Relaxed structures from a DFT study of Al on Si's site next to a vacancy of N in Si3N4 (P63/m); on the N site with 3 Si at a mean 1.73 Å

They can include metastable forms, forms that only their symmetry keeps from distorting, and reference structures, such as a clean host or a free molecule. Many lattices were held, and may come from another functional. Learned potentials proposed many of the starting structures, and made any amorphous part.

A supercell with the defect (1 Al, 95 N and 71 Si atoms, charge +1, net moment 1 μB), relaxed in HSE06:
167
Lattice="0 -13.173 0 11.4082 -6.5865 0 -3.8027 6.5865 11.6245" pbc="T T T"
N 8.628 -15.352 0.725
Si 5.599 -14.607 0.725
Si 10.036 -14.33 0.724
Al 2.174 -14.115 0.726
N 5.196 -12.967 0.726
N 1.385 -11.215 0.726
N 8.972 -11.209 0.724
Si -0.201 -10.505 0.727
Si 7.391 -10.498 0.725
N 0.004 -8.788 0.727
N 7.608 -8.785 0.725
N 4.824 -8.734 0.728
Si 1.593 -8.113 0.727
Si 9.203 -8.119 0.726
Si 6.238 -7.739 0.729
N 1.408 -6.384 0.726
N 9.031 -6.39 0.726
N 5.201 -4.632 0.728
Si 3.586 -4.138 0.727
N 0.983 -2.254 0.726
N 10.396 -17.583 2.182
Si 7.856 -15.873 2.186
N 6.257 -15.142 2.187
N 9.994 -13.384 2.174
Si 5.168 -11.996 2.2
Si 9.8 -11.661 2.179
Si 2.221 -11.608 2.212
N 6.584 -11.003 2.176
N 3.812 -10.945 2.177
Si 4.021 -9.234 2.18
N 2.428 -8.551 2.18
N 10.028 -8.566 2.185
N 6.206 -6.792 2.184
Si 1.344 -5.453 2.187
Si 9.007 -5.446 2.181
Si 6.042 -5.079 2.203
N -0.015 -4.41 2.193
N 2.787 -4.44 2.185
N 7.621 -4.401 2.174
Si 0.198 -2.697 2.185
N 2.421 -13.304 2.283
N 3.802 -2.193 3.543
N 8.629 -15.352 3.634
Si 5.389 -14.681 3.636
Si 10.028 -14.322 3.631
N 5.217 -12.963 3.634
N 8.972 -11.208 3.631
Si -0.214 -10.487 3.642
Si 7.391 -10.5 3.634
N -0.004 -8.774 3.634
N 7.604 -8.785 3.633
N 4.821 -8.749 3.637
Si 1.591 -8.113 3.638
Si 9.197 -8.112 3.637
Si 6.23 -7.742 3.641
N 1.411 -6.386 3.636
N 9.02 -6.385 3.635
N 5.186 -4.609 3.63
Si 3.602 -3.91 3.636
N 1.024 -2.188 3.632
Si 2.411 -1.14 3.646
N 1.378 -11.156 3.655
Si 5.185 -12.014 5.093
Si 2.21 -11.651 5.094
N 3.803 -10.977 5.087
N 6.583 -10.993 5.085
Si 4.014 -9.26 5.087
N 2.428 -8.557 5.089
N -1.411 -6.79 5.078
N 6.199 -6.789 5.088
Si 1.38 -5.43 5.085
Si 8.988 -5.433 5.087
Si -1.593 -5.064 5.082
Si 6.017 -5.067 5.093
N 0 -4.392 5.087
N 2.788 -4.406 5.077
N 7.605 -4.392 5.079
Si 0.212 -2.676 5.088
Si 7.814 -2.678 5.086
N -1.373 -1.973 5.088
N 6.223 -1.974 5.077
N 2.391 -0.207 5.106
N -1.022 2.181 5.09
N 8.62 -15.349 6.533
N 5.215 -12.969 6.54
N 1.373 -11.201 6.546
N 8.978 -11.2 6.531
Si -0.211 -10.497 6.542
Si 7.395 -10.495 6.537
N 4.819 -8.758 6.54
N 7.606 -8.779 6.54
Si 1.591 -8.105 6.538
Si 9.199 -8.107 6.539
Si -1.386 -7.74 6.527
Si 6.225 -7.74 6.54
N 1.416 -6.38 6.536
N 9.02 -6.379 6.54
N 5.176 -4.613 6.537
Si 3.592 -3.909 6.537
N 1.02 -2.18 6.543
N 3.802 -2.194 6.519
Si 5.394 -1.52 6.537
Si 2.418 -1.155 6.548
N -0.002 -8.78 6.556
Si 5.187 -12.019 7.992
N 3.804 -10.978 7.996
N 6.583 -10.993 7.989
Si 4.013 -9.263 7.987
N 2.421 -8.56 7.997
N -1.412 -6.794 7.97
N 6.193 -6.788 7.991
Si 1.381 -5.427 7.983
Si -1.594 -5.064 7.981
Si 6.013 -5.064 7.99
N 0 -4.392 7.995
N 2.781 -4.407 7.987
N 7.605 -4.391 7.987
Si 0.21 -2.675 7.993
Si 7.817 -2.676 7.989
N -1.372 -1.968 7.991
N 6.229 -1.975 7.987
N 2.397 -0.204 7.998
Si -2.422 1.156 7.989
Si 2.215 1.519 7.989
N -1.016 2.181 8.001
Si 7.391 -10.486 9.436
N 4.827 -8.764 9.439
N 7.602 -8.773 9.446
Si 1.587 -8.095 9.438
Si -1.392 -7.726 9.429
Si 6.227 -7.735 9.44
N 1.416 -6.377 9.441
N -2.425 -4.57 9.422
N 5.17 -4.622 9.442
Si 3.589 -3.914 9.441
N 1.019 -2.165 9.444
N 3.801 -2.199 9.44
Si -2.211 -1.526 9.44
Si 5.394 -1.526 9.439
Si 2.426 -1.157 9.443
N -2.393 0.201 9.44
N 5.218 0.201 9.443
Si -0.201 2.676 9.442
N -2.78 4.399 9.444
N -0.001 -8.78 9.532
N 1.384 1.977 9.45
N -1.382 -6.717 10.793
Si 5.205 -12.033 10.897
N 3.818 -10.988 10.902
N 6.594 -10.997 10.896
Si 4.054 -9.286 10.888
N 2.454 -8.556 10.888
N 6.191 -6.797 10.898
Si 1.365 -5.41 10.876
Si 5.997 -5.074 10.894
Si -1.582 -5.022 10.865
N 0.009 -4.359 10.903
N 2.782 -4.417 10.898
N 7.59 -4.41 10.882
Si 7.803 -2.696 10.891
Si 0.218 -2.647 10.9
N -1.374 -1.964 10.898
N 6.225 -1.98 10.891
N 2.404 -0.206 10.899
Si -2.459 1.134 10.889
Si 2.24 1.508 10.877
N -1.017 2.147 10.893
